Relaxed surfaces of MgLi6Te4 (P42/nmc)

Miller indices refer to the conventional cell with roughly a = 9.2 Å, c = 6.5 Å. A slab's termination, or an adsorbate's site, needn't be the most stable one. Unless it was free, the lattice is the bulk crystal's, which may come from another functional.

A (201) slab (36 Li, 6 Mg and 24 Te atoms), relaxed in r2SCAN:
66
Lattice="9.2107 0 0 0 16.099 0 0 0 24.0233" pbc="T T F"
Li 4.605 5.259 7.28
Li 2.2 1.447 7.451
Li 7.01 1.447 7.451
Li 0 13.611 7.589
Li 2.202 9.377 7.772
Li 7.009 9.377 7.772
Te 4.605 2.62 7.949
Mg 0 5.57 8.104
Te 2.443 6.635 8.17
Te 6.768 6.635 8.17
Te 4.605 10.589 8.171
Te 0 10.973 8.156
Te 2.229 14.973 8.305
Te 6.981 14.973 8.305
Te 0 2.854 8.364
Li 2.551 12.25 8.974
Li 6.66 12.25 8.974
Mg 4.605 0.038 9.144
Li 0 0.158 9.346
Li 4.605 8.083 9.255
Li 2.621 3.977 9.397
Li 6.589 3.977 9.397
Li 4.605 10.701 10.916
Mg 0 10.864 10.931
Li 2.231 6.859 11.003
Li 6.979 6.859 11.003
Li 0 2.889 11.216
Li 2.144 14.786 11.151
Li 7.067 14.786 11.151
Te 2.342 12.069 11.893
Te 6.868 12.069 11.893
Te 4.605 16.059 11.924
Te 4.605 8.06 12.034
Te 0 8.257 11.989
Te 0 0.257 12.1
Te 2.263 4.247 12.13
Te 6.948 4.247 12.13
Li 4.605 13.428 12.807
Li 2.462 1.531 12.873
Li 6.749 1.531 12.873
Li 2.374 9.458 13.02
Li 6.837 9.458 13.02
Mg 4.605 5.453 13.093
Li 0 5.616 13.107
Li 1.984 12.34 14.626
Li 7.227 12.34 14.626
Li 4.605 0.059 14.677
Li 0 8.234 14.768
Mg 0 0.18 14.88
Li 2.054 4.067 15.049
Li 7.156 4.067 15.049
Te 2.376 1.343 15.718
Te 6.835 1.343 15.718
Te 4.605 13.463 15.659
Te 4.605 5.344 15.867
Te 0 5.727 15.852
Te 2.163 9.681 15.853
Te 7.048 9.681 15.853
Mg 4.605 10.746 15.92
Te 0 13.697 16.074
Li 2.403 6.94 16.251
Li 6.807 6.94 16.251
Li 4.605 2.706 16.434
Li 2.405 14.87 16.573
Li 6.806 14.87 16.573
Li 0 11.058 16.743

A (101) slab (24 Li, 4 Mg and 16 Te atoms), relaxed in r2SCAN:
44
Lattice="9.2107 0 0 0 11.3323 0 0 0 24.8538" pbc="T T F"
Te 0 8.782 7.096
Li 0 0.155 7.243
Li 2.074 9.787 8.445
Li 7.136 9.787 8.445
Te 2.249 1.177 8.509
Te 6.961 1.177 8.509
Li 2.203 3.917 8.524
Li 7.008 3.917 8.524
Te 4.605 4.82 9.513
Mg 0 7.689 9.586
Mg 4.605 2.014 9.725
Li 0 2.058 9.872
Te 0 4.895 9.891
Li 4.605 7.476 9.877
Te 2.356 8.553 10.939
Te 6.855 8.553 10.939
Li 2.166 0.077 11.154
Li 7.045 0.077 11.154
Li 2.464 5.664 11.187
Li 6.746 5.664 11.187
Te 4.605 1.001 12.321
Li 4.605 9.563 12.299
Te 0 1.232 12.533
Li 0 4.002 12.555
Li 2.44 2.155 13.7
Li 6.771 2.155 13.7
Li 2.141 7.901 13.666
Li 7.07 7.901 13.666
Te 2.25 5.012 13.915
Te 6.961 5.012 13.915
Li 4.605 0.175 14.981
Li 0 6.089 14.977
Te 4.605 8.669 14.963
Mg 0 0.218 15.128
Mg 4.605 5.876 15.268
Te 0 8.745 15.341
Te 2.356 1.055 16.345
Te 6.855 1.055 16.345
Li 2.402 9.648 16.33
Li 6.808 9.648 16.33
Li 2.531 3.777 16.409
Li 6.68 3.777 16.409
Li 4.605 2.077 17.611
Te 4.605 4.782 17.758

A (100) slab (24 Li, 4 Mg and 16 Te atoms), relaxed in r2SCAN with the first 22 atoms held:
44
Lattice="6.602 0 0 0 9.2107 0 0 0 30.5974" pbc="T T F"
Li 3.301 2.144 11.765
Li 3.301 7.067 11.765
Te 4.791 4.605 11.871
Te 5.112 0 11.978
Li 0 2.461 12.083
Li 0 6.749 12.083
Li 0.153 0 14.227
Li 3.454 0 14.227
Te 1.811 2.249 14.227
Mg 3.301 4.605 14.227
Te 1.811 6.961 14.227
Li 0 2.461 16.371
Li 0 6.749 16.371
Te 5.112 0 16.476
Te 4.791 4.605 16.583
Li 3.301 2.144 16.688
Li 3.301 7.067 16.688
Mg 0 0 18.832
Te 1.49 2.356 18.832
Li 3.148 4.605 18.832
Li 6.449 4.605 18.832
Te 1.49 6.855 18.832
Te 5.188 0 7.164
Li 6.428 2.455 7.338
Te 4.738 4.605 7.341
Li 6.428 6.755 7.338
Li 3.564 2.1 7.818
Li 3.564 7.111 7.818
Mg 6.553 0 9.569
Te 1.487 2.352 9.607
Li 3.16 4.605 9.609
Li 6.39 4.605 9.563
Te 1.487 6.858 9.607
Li 3.275 2.104 21.003
Li 3.275 7.107 21.003
Te 4.8 4.605 21.093
Te 5.118 0 21.207
Li 0.021 2.459 21.336
Li 0.021 6.752 21.336
Mg 2.855 4.605 23.025
Li 0.359 0 23.195
Li 3.368 0 23.331
Te 1.816 2.202 23.464
Te 1.816 7.009 23.464
